Relaxed structures: bilayer PdTeSe

The layers stand free in vacuum.

One layer alone (1 Pd, 1 Se and 1 Te atoms), relaxed in r2SCAN+rVV10:
3
Lattice="3.8575 0 0 -1.9287 3.3407 0 0 0 22.68" pbc="T T F"
Te 0 0 12.551
Pd 0 2.227 13.96
Se 1.929 1.114 15.237
